Relaxed structures: Pnma PtGe(001) on Fm-3m Co2FeAl(100)

3 cells of PtGe(001) on 4 of Co2FeAl(100), with [100] along [001]; the film is strained by +1.3% and −2.0% in the plane and +0.8% along its normal. The learned potential PET-MAD placed the film on the substrate, for up to three pairs of terminations. DFT then relaxed up to 6 Å on each side of the interface, with the rest of the substrate held and the rest of the film rigid, and the same atoms of each slab alone.

The interface (20 Al, 40 Co, 20 Fe, 24 Ge and 24 Pt atoms), relaxed in r2SCAN+rVV10:
128
Lattice="3.9907 3.9907 0 -7.9814 7.9814 0 0 0 40.32" pbc="T T F"
Al 0 0 7.449
Fe -1.995 1.995 7.449
Fe 1.995 1.995 7.449
Al -3.991 3.991 7.449
Al 0 3.991 7.449
Fe -5.986 5.986 7.449
Fe -1.995 5.986 7.449
Al -3.991 7.981 7.449
Co 0 1.995 8.859
Co -1.995 3.991 8.859
Co 1.995 3.991 8.859
Co -3.991 5.986 8.859
Co 0 5.986 8.859
Co -5.986 7.981 8.859
Co -1.995 7.981 8.859
Co -3.991 9.977 8.859
Fe 0 0 10.27
Al -1.995 1.995 10.27
Al 1.995 1.995 10.27
Fe -3.991 3.991 10.27
Fe 0 3.991 10.27
Al -5.986 5.986 10.27
Al -1.995 5.986 10.27
Fe -3.991 7.981 10.27
Co 0 1.995 11.681
Co -1.995 3.991 11.681
Co 1.995 3.991 11.681
Co -3.991 5.986 11.681
Co 0 5.986 11.681
Co -5.986 7.981 11.681
Co -1.995 7.981 11.681
Co -3.991 9.977 11.681
Al 0 0 13.092
Fe -1.995 1.995 13.092
Fe 1.995 1.995 13.092
Al -3.991 3.991 13.092
Al 0 3.991 13.092
Fe -5.986 5.986 13.092
Fe -1.995 5.986 13.092
Al -3.991 7.981 13.092
Co 0 1.995 14.503
Co -1.995 3.991 14.503
Co 1.995 3.991 14.503
Co -3.991 5.986 14.503
Co 0 5.986 14.503
Co -5.986 7.981 14.503
Co -1.995 7.981 14.503
Co -3.991 9.977 14.503
Fe 0.001 0.001 15.887
Al -1.999 2.005 15.909
Al 1.992 1.991 15.895
Fe -3.988 3.993 15.928
Fe -0.014 4.001 15.907
Al -5.978 5.98 15.907
Al -1.996 5.984 15.907
Fe -3.982 7.967 15.908
Co 0.002 2.017 17.321
Co 1.975 3.977 17.321
Co -0.005 5.991 17.34
Co -5.968 7.98 17.321
Co -1.996 7.97 17.339
Co -4.005 9.954 17.324
Co -1.999 4.013 17.353
Co -3.968 5.98 17.351
Al 3.967 3.973 18.582
Fe 1.965 6 18.692
Fe -1.983 9.936 18.677
Al 0.055 4.001 18.755
Fe -1.957 6.026 18.786
Al -0.029 7.949 18.825
Al -3.99 8.031 18.769
Fe -6.01 9.948 18.766
Co -6.129 7.795 20.043
Co -0.154 1.87 20.054
Co -1.929 3.976 20.076
Co -4.008 6.037 20.069
Co 0.154 5.893 20.341
Co -2.087 8.149 20.333
Co 2.271 4.006 20.359
Co -4.011 10.258 20.367
Ge -2.064 5.96 21.371
Ge 0.258 3.48 21.578
Ge -4.708 8.357 21.672
Pt 0.344 0.393 22.158
Pt -2.255 2.98 22.309
Pt -5.149 5.833 22.266
Pt 2.311 2.45 22.82
Pt -0.39 5.241 23.085
Pt -2.857 7.662 23.053
Ge 2.312 4.947 23.524
Ge -0.344 7.767 23.478
Ge -3.156 10.361 23.541
Ge 1.082 1.196 24.548
Ge -4.294 6.493 24.637
Ge -1.592 3.813 24.657
Pt 1.014 3.798 25.296
Pt -4.298 9.086 25.308
Pt -1.623 6.462 25.365
Pt -0.947 1.769 25.994
Pt -3.638 4.464 25.963
Pt -6.335 7.145 25.996
Ge 3.083 3.193 26.625
Ge 0.452 5.867 26.625
Ge -2.222 8.536 26.628
Ge 0.249 3.013 27.733
Ge -2.411 5.674 27.733
Ge -5.071 8.334 27.733
Pt 0.353 0.475 28.39
Pt -2.308 3.135 28.39
Pt -4.968 5.796 28.39
Pt 2.356 2.462 29.015
Pt -0.304 5.122 29.015
Pt -2.965 7.783 29.015
Ge 2.212 4.986 29.674
Ge -0.449 7.647 29.674
Ge -3.109 10.307 29.674
Ge 1.153 1.264 30.861
Ge -1.507 3.924 30.861
Ge -4.168 6.584 30.861
Pt 1 3.775 31.512
Pt -1.661 6.436 31.512
Pt -4.321 9.096 31.512
Pt -1.032 1.739 31.931
Pt -3.692 4.399 31.931
Pt -6.353 7.06 31.931
Ge 3.146 3.255 32.731
Ge 0.486 5.915 32.731
Ge -2.175 8.576 32.731

The strained slab of Pnma PtGe(001) alone (24 Ge and 24 Pt atoms), relaxed in r2SCAN+rVV10:
48
Lattice="3.9907 3.9907 0 -7.9814 7.9814 0 0 0 25.6" pbc="T T F"
Ge 0.506 3.263 7.112
Ge -2.154 5.923 7.112
Ge -4.814 8.584 7.112
Pt 0.662 0.759 8.108
Pt -1.999 3.419 8.108
Pt -4.659 6.079 8.108
Pt 2.596 2.691 8.441
Pt -0.065 5.351 8.441
Pt -2.725 8.011 8.441
Ge 2.445 5.201 9.033
Ge -0.216 7.862 9.032
Ge -2.876 10.522 9.032
Ge 1.433 1.531 10.328
Ge -1.227 4.191 10.328
Ge -3.888 6.852 10.328
Pt 1.322 4.077 10.943
Pt -1.338 6.738 10.943
Pt -3.999 9.398 10.943
Pt -0.676 2.085 11.609
Pt -3.336 4.745 11.609
Pt -5.997 7.406 11.609
Ge 3.422 3.518 12.234
Ge 0.761 6.178 12.234
Ge -1.899 8.839 12.234
Ge 0.553 3.302 13.363
Ge -2.107 5.963 13.363
Ge -4.768 8.623 13.363
Pt 0.656 0.763 14.02
Pt -2.004 3.424 14.02
Pt -4.665 6.084 14.02
Pt 2.66 2.751 14.646
Pt -0.001 5.411 14.646
Pt -2.661 8.072 14.646
Ge 2.515 5.275 15.304
Ge -0.145 7.935 15.304
Ge -2.805 10.596 15.304
Ge 1.457 1.552 16.491
Ge -1.204 4.213 16.491
Ge -3.864 6.873 16.491
Pt 1.304 4.064 17.142
Pt -1.357 6.724 17.142
Pt -4.017 9.385 17.142
Pt -0.728 2.027 17.561
Pt -3.389 4.688 17.561
Pt -6.049 7.348 17.561
Ge 3.45 3.544 18.361
Ge 0.789 6.204 18.361
Ge -1.871 8.864 18.361

The interface (20 Al, 40 Co, 20 Fe, 24 Ge and 24 Pt atoms), relaxed in r2SCAN+rVV10:
128
Lattice="3.9907 3.9907 0 -7.9814 7.9814 0 0 0 40.32" pbc="T T F"
Co 0 1.995 7.388
Co -1.995 3.991 7.388
Co 1.995 3.991 7.388
Co -3.991 5.986 7.388
Co 0 5.986 7.388
Co -5.986 7.981 7.388
Co -1.995 7.981 7.388
Co -3.991 9.977 7.388
Fe 0 0 8.799
Al -1.995 1.995 8.799
Al 1.995 1.995 8.799
Fe -3.991 3.991 8.799
Fe 0 3.991 8.799
Al -5.986 5.986 8.799
Al -1.995 5.986 8.799
Fe -3.991 7.981 8.799
Co 0 1.995 10.21
Co -1.995 3.991 10.21
Co 1.995 3.991 10.21
Co -3.991 5.986 10.21
Co 0 5.986 10.21
Co -5.986 7.981 10.21
Co -1.995 7.981 10.21
Co -3.991 9.977 10.21
Al 0 0 11.62
Fe -1.995 1.995 11.62
Fe 1.995 1.995 11.62
Al -3.991 3.991 11.62
Al 0 3.991 11.62
Fe -5.986 5.986 11.62
Fe -1.995 5.986 11.62
Al -3.991 7.981 11.62
Co 0 1.995 13.031
Co -1.995 3.991 13.031
Co 1.995 3.991 13.031
Co -3.991 5.986 13.031
Co 0 5.986 13.031
Co -5.986 7.981 13.031
Co -1.995 7.981 13.031
Co -3.991 9.977 13.031
Fe 0 0 14.442
Al -1.995 1.995 14.442
Al 1.995 1.995 14.442
Fe -3.991 3.991 14.442
Fe 0 3.991 14.442
Al -5.986 5.986 14.442
Al -1.995 5.986 14.442
Fe -3.991 7.981 14.442
Co -0.016 2.003 15.845
Co 1.981 4.005 15.846
Co -5.978 7.965 15.845
Co -3.976 9.962 15.847
Co -2.006 3.999 15.875
Co -3.982 5.975 15.875
Co -0.012 6.004 15.882
Co -1.977 7.969 15.882
Fe 1.982 1.982 17.188
Al 3.988 3.988 17.211
Fe -2.01 2.017 17.262
Al -3.96 4.021 17.329
Al -0.028 3.998 17.252
Fe -5.965 5.972 17.263
Fe -1.998 5.983 17.307
Al -3.983 7.953 17.253
Co 1.985 3.942 18.607
Co -4.039 9.966 18.608
Co -0.003 1.988 18.651
Co -0.011 5.971 18.741
Co -5.993 7.979 18.651
Co -2.01 7.969 18.742
Co -1.932 4.021 18.891
Co -3.959 6.05 18.894
Al 2.006 2.007 19.986
Fe 3.988 3.988 20.011
Al 2.011 5.813 20.031
Fe -0.031 7.949 20.035
Al -2.168 9.993 20.031
Fe 0.15 3.95 20.128
Fe -4.031 8.133 20.132
Al -1.839 6.139 20.426
Ge -1.786 3.652 21.756
Ge -4.325 6.186 21.753
Ge -7.037 8.916 21.992
Pt 2.356 4.991 22.401
Pt -2.986 10.331 22.401
Pt -0.263 7.712 22.554
Pt 0.317 3.086 23.113
Pt -2.237 5.739 23.099
Pt -4.886 8.288 23.114
Ge -5.096 10.86 23.637
Ge 0.295 5.577 23.703
Ge -2.396 8.271 23.703
Ge -0.887 1.772 24.808
Ge -6.205 7.089 24.809
Ge -3.522 4.454 24.876
Pt -0.963 4.388 25.5
Pt -3.585 7.01 25.5
Pt -6.255 9.697 25.494
Pt 1.061 6.351 26.181
Pt -1.627 9.04 26.181
Pt -4.263 11.698 26.16
Ge 1.136 3.789 26.804
Ge -1.511 6.462 26.811
Ge -4.185 9.11 26.804
Ge -1.711 3.595 27.919
Ge -4.372 6.255 27.919
Ge -7.032 8.916 27.919
Pt 2.383 5.047 28.576
Pt -0.278 7.708 28.576
Pt -2.938 10.368 28.576
Pt 0.395 3.044 29.201
Pt -2.265 5.704 29.201
Pt -4.925 8.364 29.201
Ge 0.251 5.568 29.86
Ge -2.409 8.228 29.86
Ge -5.07 10.889 29.86
Ge -0.807 1.845 31.047
Ge -3.468 4.505 31.047
Ge -6.128 7.166 31.047
Pt -0.961 4.357 31.698
Pt -3.621 7.017 31.698
Pt -6.282 9.678 31.698
Pt 0.998 6.311 32.117
Pt -1.662 8.971 32.117
Pt -4.323 11.632 32.117
Ge 1.186 3.837 32.917
Ge -1.475 6.497 32.917
Ge -4.135 9.158 32.917
